Relaxed crystal structures

SmAg3Se3 (R-3), relaxed in r2SCAN+rVV10:
{"group": "R-3", "cell": {"a": 7.407, "c": 20.843}, "sites": [["Ag", "18f", 0.0064, 0.3542, 0.3721], ["Sm", "6c", 0, 0, 0.1668], ["Se", "18f", -0.0002, 0.6736, 0.4264]]}

Ag3AsS4 (Pmn21), relaxed in r2SCANh:
{"group": "Pmn2_1", "cell": {"a": 7.831, "b": 6.976, "c": 6.629}, "sites": [["Ag", "2a", 0, 0.1472, 0], ["Ag", "4b", 0.235, 0.3103, 0.465], ["As", "2a", 0, 0.8144, 0.4842], ["S", "2a", 0, 0.1028, 0.6112], ["S", "2a", 0, 0.8129, 0.1561], ["S", "4b", 0.2282, 0.6614, 0.5884]]}

Ag3BiSe4 (P2/c), relaxed in r2SCAN+rVV10:
{"group": "P2/c", "cell": {"a": 6.695, "b": 4.387, "c": 13.858, "beta": 110.01}, "sites": [["Ag", "2e", 0, 0.4979, 0.25], ["Ag", "4g", 0.1824, 0.0863, 0.0778], ["Bi", "2b", 0.5, 0.5, 0], ["Se", "4g", 0.2031, 0.0066, 0.391], ["Se", "4g", 0.3329, 0.4245, 0.6809]]}
